Relaxed structures: Pnma SrZrO3(001) on Cmc21 BaZnF4(010)

1 cell of SrZrO3(001) on 2 of BaZnF4(010), with [100] along [001]; the film is strained by +2.7% and −1.1% in the plane and −0.5% along its normal. The learned potential PET-MAD placed the film on the substrate, for up to three pairs of terminations. DFT then relaxed up to 6 Å on each side of the interface, with the rest of the substrate held and the rest of the film rigid, and the same atoms of each slab alone.

The interface (12 Ba, 48 F, 42 O, 14 Sr, 12 Zn and 14 Zr atoms), relaxed in r2SCAN+rVV10:
142
Lattice="0 5.7647 0 -8.4256 0 0 0 0 53.76" pbc="T T F"
F -6.321 4.337 6.52
F -2.108 4.337 6.52
F -6.319 1.526 6.948
F -2.107 1.526 6.948
Ba -4.216 2.943 7.46
Ba -0.003 2.943 7.46
Zn -6.32 5.641 7.958
Zn -2.107 5.641 7.958
F -4.212 5.594 8.213
F 0.001 5.594 8.213
F -6.318 3.821 9.044
F -2.105 3.821 9.044
F -6.318 0.862 9.707
F -2.105 0.862 9.707
F -8.425 2.649 10.447
F -4.212 2.649 10.447
Zn -6.319 2.677 10.642
Zn -2.106 2.677 10.642
Ba -4.213 5.754 11.423
Ba 0 5.754 11.423
F -6.319 4.236 11.812
F -2.106 4.236 11.812
F -6.319 1.475 12.216
F -2.106 1.475 12.216
F -4.213 4.358 13.644
F 0 4.358 13.644
F -4.213 1.354 14.048
F 0 1.354 14.048
Ba -6.319 2.872 14.437
Ba -2.106 2.872 14.437
Zn -4.213 5.557 15.23
Zn 0 5.557 15.23
F -6.319 5.519 15.403
F -2.106 5.519 15.403
F -4.213 3.696 16.112
F 0 3.696 16.112
F -4.213 0.813 16.912
F 0 0.813 16.912
F -6.319 2.636 17.62
F -2.106 2.636 17.62
Zn -4.213 2.674 17.793
Zn 0 2.674 17.793
Ba -6.319 5.754 18.586
Ba -2.106 5.754 18.586
F -4.213 4.236 18.975
F 0 4.236 18.975
F -4.213 1.475 19.38
F 0 1.475 19.38
F -6.319 4.358 20.807
F -2.106 4.358 20.807
F -6.319 1.354 21.211
F -2.106 1.354 21.211
Ba -4.213 2.862 21.619
Ba -0.001 2.862 21.619
Zn -6.319 5.555 22.375
Zn -2.107 5.556 22.377
F -8.424 5.528 22.532
F -4.215 5.529 22.532
F -6.318 3.742 23.326
F -2.107 3.739 23.321
F -6.319 0.905 24.012
F -2.106 0.907 24.007
F -4.21 2.639 24.846
F 0 2.64 24.844
Zn -6.319 2.661 25.044
Zn -2.106 2.666 25.038
Ba -4.222 5.655 25.55
Ba -8.416 5.655 25.551
F -6.319 4.276 26.071
F -2.106 4.289 26.06
F -2.105 1.423 26.593
F -6.32 1.452 26.622
O -8.382 5.341 28.099
O -4.256 5.343 28.098
Sr -2.107 0.722 28.911
Sr -6.321 0.803 29.013
O -2.107 3.55 29.172
Zr -4.2 3.754 29.244
Zr -0.015 3.754 29.246
O -6.319 3.507 29.389
O -4.093 1.785 30.13
O -0.12 1.785 30.13
O -4.081 4.686 30.959
O -0.132 4.686 30.961
O -6.32 0.675 31.653
Zr -8.405 0.802 31.934
Zr -4.237 0.801 31.931
Sr -2.108 3.518 31.975
Sr -6.319 3.837 32.043
O -2.107 0.85 32.231
O -8.174 2.458 33.149
O -4.465 2.452 33.154
O -4.517 5.346 33.642
O -8.128 5.357 33.65
O -2.105 3.775 34.462
Sr -6.318 0.952 34.805
Zr -4.213 3.669 34.841
Zr 0.001 3.667 34.841
Sr -2.106 0.616 34.877
O -6.32 3.566 35.22
O -3.908 1.989 36.041
O -0.3 1.98 36.032
O -3.915 4.869 36.521
O -0.297 4.861 36.527
O -6.321 0.688 37.34
Zr -4.213 0.786 37.718
Zr 0 0.785 37.718
Sr -2.107 3.5 37.683
Sr -6.317 3.834 37.753
O -2.105 0.886 38.098
O -8.131 2.475 38.909
O -4.516 2.464 38.918
O -4.517 5.346 39.396
O -8.128 5.357 39.404
O -2.105 3.775 40.216
Sr -2.106 0.616 40.631
Sr -6.318 0.952 40.56
Zr -4.213 3.669 40.595
Zr 0.001 3.667 40.596
O -6.32 3.566 40.974
O -3.908 1.989 41.795
O -0.3 1.98 41.787
O -3.915 4.869 42.275
O -0.297 4.861 42.281
O -6.318 0.69 43.156
Sr -2.108 3.488 43.415
Zr -4.2 0.749 43.502
Zr -0.013 0.747 43.501
Sr -6.321 3.823 43.459
O -2.105 0.922 43.832
O -8.232 2.608 44.51
O -4.409 2.61 44.511
O -8.261 5.434 45.227
O -4.373 5.435 45.228
O -2.104 3.837 46.224
Zr -8.393 3.474 46.268
Zr -4.244 3.474 46.268
Sr -2.106 0.685 46.368
Sr -6.318 0.721 46.529
O -6.318 3.835 46.572
O -4.159 1.818 47.248
O -0.046 1.816 47.246

The strained slab of Pnma SrZrO3(001) alone (42 O, 14 Sr and 14 Zr atoms), relaxed in r2SCAN+rVV10:
70
Lattice="0 5.7647 0 -8.4256 0 0 0 0 33.6" pbc="T T F"
O -8.377 5.451 7.266
O -4.26 5.451 7.266
O -2.106 3.427 7.936
Sr -2.106 0.803 7.974
Sr -6.319 0.828 8.152
Zr -4.179 3.8 8.249
O -6.319 3.447 8.299
Zr -0.033 3.8 8.25
O -4.052 1.845 9.293
O -0.161 1.846 9.293
O -4.011 4.666 10.004
O -0.2 4.667 10.005
O -6.319 0.591 10.683
Zr -8.415 0.758 11.02
Zr -4.222 0.757 11.019
Sr -2.105 3.441 11.06
Sr -6.317 3.775 11.096
O -2.107 0.819 11.359
O -8.141 2.406 12.238
O -4.497 2.399 12.244
O -8.127 5.307 12.732
O -4.517 5.296 12.724
O -2.105 3.725 13.544
Sr -6.318 0.902 13.887
Zr -4.212 3.619 13.923
Zr 0.001 3.617 13.923
Sr -2.106 0.566 13.959
O -6.32 3.516 14.302
O -3.908 1.939 15.123
O -0.3 1.93 15.114
O -3.915 4.819 15.603
O -0.297 4.811 15.609
O -6.321 0.638 16.422
Zr -4.213 0.736 16.8
Zr 0 0.735 16.8
Sr -2.107 3.45 16.765
Sr -6.317 3.784 16.835
O -2.105 0.836 17.18
O -8.131 2.425 17.991
O -4.515 2.414 18
O -8.127 5.307 18.486
O -4.517 5.296 18.478
O -2.105 3.725 19.298
Sr -6.318 0.902 19.642
Sr -2.106 0.566 19.713
Zr -4.212 3.619 19.677
Zr 0.001 3.617 19.678
O -6.32 3.516 20.056
O -3.908 1.939 20.877
O -0.3 1.93 20.869
O -3.915 4.819 21.357
O -0.297 4.811 21.363
O -6.318 0.64 22.238
Sr -2.108 3.438 22.497
Sr -6.321 3.773 22.541
Zr -4.2 0.699 22.584
Zr -0.013 0.697 22.583
O -2.105 0.872 22.914
O -8.232 2.558 23.592
O -4.409 2.56 23.593
O -8.261 5.384 24.309
O -4.372 5.385 24.31
Zr -8.393 3.424 25.35
O -2.104 3.787 25.306
Zr -4.244 3.424 25.351
Sr -2.106 0.635 25.45
Sr -6.318 0.671 25.611
O -6.318 3.785 25.654
O -4.159 1.768 26.33
O -0.046 1.766 26.328

The interface (12 Ba, 48 F, 42 O, 14 Sr, 12 Zn and 14 Zr atoms), relaxed in r2SCAN+rVV10:
142
Lattice="0 5.7647 0 -8.4256 0 0 0 0 53.76" pbc="T T F"
F -6.321 4.337 6.666
F -2.108 4.337 6.666
F -6.319 1.526 7.094
F -2.107 1.526 7.094
Ba -4.216 2.943 7.606
Ba -0.003 2.943 7.606
Zn -6.32 5.641 8.104
Zn -2.107 5.641 8.104
F -4.212 5.594 8.359
F 0.001 5.594 8.359
F -6.318 3.821 9.19
F -2.105 3.821 9.19
F -6.318 0.862 9.853
F -2.105 0.862 9.853
F -8.425 2.649 10.593
F -4.212 2.649 10.593
Zn -6.319 2.677 10.788
Zn -2.106 2.677 10.788
Ba -4.213 5.754 11.569
Ba 0 5.754 11.569
F -6.319 4.236 11.958
F -2.106 4.236 11.958
F -6.319 1.475 12.362
F -2.106 1.475 12.362
F -4.213 4.358 13.79
F 0 4.358 13.79
F -4.213 1.354 14.194
F 0 1.354 14.194
Ba -6.319 2.872 14.583
Ba -2.106 2.872 14.583
Zn -4.213 5.557 15.376
Zn 0 5.557 15.376
F -6.319 5.519 15.549
F -2.106 5.519 15.549
F -4.213 3.696 16.258
F 0 3.696 16.258
F -4.213 0.813 17.057
F 0 0.813 17.057
F -6.319 2.636 17.766
F -2.106 2.636 17.766
Zn -4.213 2.674 17.939
Zn 0 2.674 17.939
Ba -6.319 5.754 18.732
Ba -2.106 5.754 18.732
F -4.213 4.236 19.121
F 0 4.236 19.121
F -4.213 1.475 19.525
F 0 1.475 19.525
F -6.319 4.358 20.953
F -2.106 4.358 20.953
F -6.319 1.354 21.357
F -2.106 1.354 21.357
Ba -4.217 2.841 21.802
Ba -8.423 2.85 21.803
Zn -6.325 5.563 22.522
Zn -2.115 5.565 22.477
F -4.234 5.525 22.594
F -8.403 5.585 22.584
F -6.34 3.841 23.592
F -2.052 3.95 23.669
F -2.127 1.086 23.956
F -6.299 0.926 24.234
F -4.201 2.729 24.78
F -8.379 2.545 24.955
Zn -2.144 2.587 25.296
Zn -6.266 2.596 25.38
Ba -0.128 5.643 25.429
Ba -4.246 5.352 25.451
F -6.618 4.246 26.319
F -2.457 1.059 26.471
F -1.846 4.082 26.455
F -5.376 1.545 26.902
O -8.35 0.872 27.722
O -4.313 4.393 27.754
Sr -2.304 5.522 28.746
Zr -4.375 2.698 28.769
Sr -6.429 5.416 28.804
O -2.279 2.413 28.872
Zr -0.167 2.445 28.915
O -6.51 2.78 29.115
O -0.368 4.39 29.814
O -4.374 0.873 29.995
O -4.176 3.736 30.442
O -0.228 1.488 30.616
O -6.509 5.419 31.371
Sr -2.265 2.605 31.619
Zr -0.145 5.399 31.647
Sr -6.438 2.461 31.662
Zr -4.411 5.388 31.662
O -2.29 5.468 31.905
O -8.401 3.708 32.802
O -4.737 3.817 33
O -8.304 0.839 33.34
O -4.694 0.849 33.332
O -2.281 2.42 34.153
Zr -4.389 2.526 34.532
Zr -0.176 2.528 34.532
Sr -6.495 5.243 34.496
Sr -2.283 5.579 34.567
O -6.496 2.63 34.911
O -4.084 4.207 35.731
O -0.476 4.215 35.723
O -4.091 1.327 36.211
O -0.474 1.334 36.218
O -6.497 5.507 37.031
Sr -6.493 2.361 37.444
Sr -2.283 2.695 37.374
Zr -4.389 5.409 37.409
Zr -0.176 5.41 37.409
O -2.281 5.309 37.789
O -8.307 3.72 38.6
O -4.692 3.731 38.609
O -8.304 0.839 39.095
O -4.694 0.849 39.087
O -2.281 2.42 39.907
Zr -4.389 2.526 40.286
Zr -0.176 2.528 40.286
Sr -6.495 5.243 40.251
Sr -2.283 5.579 40.322
O -6.496 2.63 40.665
O -4.084 4.207 41.486
O -0.476 4.215 41.477
O -4.091 1.327 41.966
O -0.474 1.334 41.972
O -6.511 5.367 42.804
Sr -6.455 2.475 43.175
Sr -2.283 2.659 43.173
Zr -4.383 5.391 43.167
Zr -0.174 5.451 43.179
O -2.287 5.364 43.523
O -0.022 3.601 44.228
O -4.85 1.129 44.514
O -4.556 3.98 44.672
O -8.364 0.763 44.94
O -2.294 2.397 45.865
Zr -0.143 2.709 45.983
Zr -4.452 2.214 46.074
Sr -6.454 5.308 46.122
Sr -2.244 5.433 46.06
O -6.489 2.617 46.331
O -0.272 4.362 46.969
O -4.332 0.565 47.088

The strained slab of Pnma SrZrO3(001) alone (42 O, 14 Sr and 14 Zr atoms), relaxed in r2SCAN+rVV10:
70
Lattice="0 5.7647 0 -8.4256 0 0 0 0 33.6" pbc="T T F"
O -4.421 4.45 7.147
O -0.084 0.686 7.212
O -2.296 2.418 7.914
Zr -4.337 2.795 8.141
Sr -2.319 5.498 8.066
Zr -0.196 2.335 8.194
Sr -6.504 5.397 8.151
O -6.497 2.637 8.308
O -0.431 4.277 9.255
O -4.296 0.943 9.424
O -4.05 3.784 9.788
O -0.304 1.45 9.951
O -6.512 5.424 10.685
Sr -6.481 2.436 11.015
Sr -2.238 2.606 11.016
Zr -4.402 5.413 11.034
Zr -0.171 5.379 11.004
O -2.29 5.453 11.345
O -8.379 3.703 12.178
O -4.763 3.797 12.334
O -8.311 0.841 12.705
O -4.7 0.852 12.697
O -2.288 2.423 13.517
Zr -4.396 2.529 13.896
Zr -0.182 2.53 13.897
Sr -6.501 5.246 13.861
Sr -2.289 5.581 13.932
O -6.503 2.632 14.275
O -4.091 4.209 15.096
O -0.483 4.218 15.088
O -4.098 1.329 15.576
O -0.481 1.337 15.582
O -6.504 5.51 16.395
Sr -2.29 2.698 16.739
Sr -6.5 2.364 16.809
Zr -4.396 5.412 16.774
Zr -0.183 5.413 16.774
O -2.288 5.311 17.153
O -8.314 3.723 17.964
O -4.699 3.734 17.973
O -8.311 0.841 18.459
O -4.7 0.852 18.451
O -2.288 2.423 19.271
Sr -6.501 5.246 19.615
Zr -4.396 2.529 19.651
Zr -0.182 2.53 19.651
Sr -2.289 5.581 19.686
O -6.503 2.632 20.029
O -0.483 4.218 20.842
O -4.091 4.209 20.85
O -4.098 1.329 21.33
O -0.481 1.337 21.337
O -6.518 5.369 22.168
Sr -6.462 2.477 22.539
Sr -2.29 2.661 22.537
Zr -4.39 5.393 22.532
Zr -0.18 5.453 22.544
O -2.294 5.366 22.887
O -0.029 3.603 23.593
O -4.857 1.132 23.878
O -4.563 3.983 24.036
O -8.371 0.766 24.305
O -2.301 2.399 25.23
Zr -0.15 2.712 25.347
Zr -4.459 2.216 25.439
Sr -2.251 5.435 25.424
Sr -6.461 5.311 25.487
O -6.496 2.62 25.696
O -0.279 4.364 26.334
O -4.338 0.568 26.452
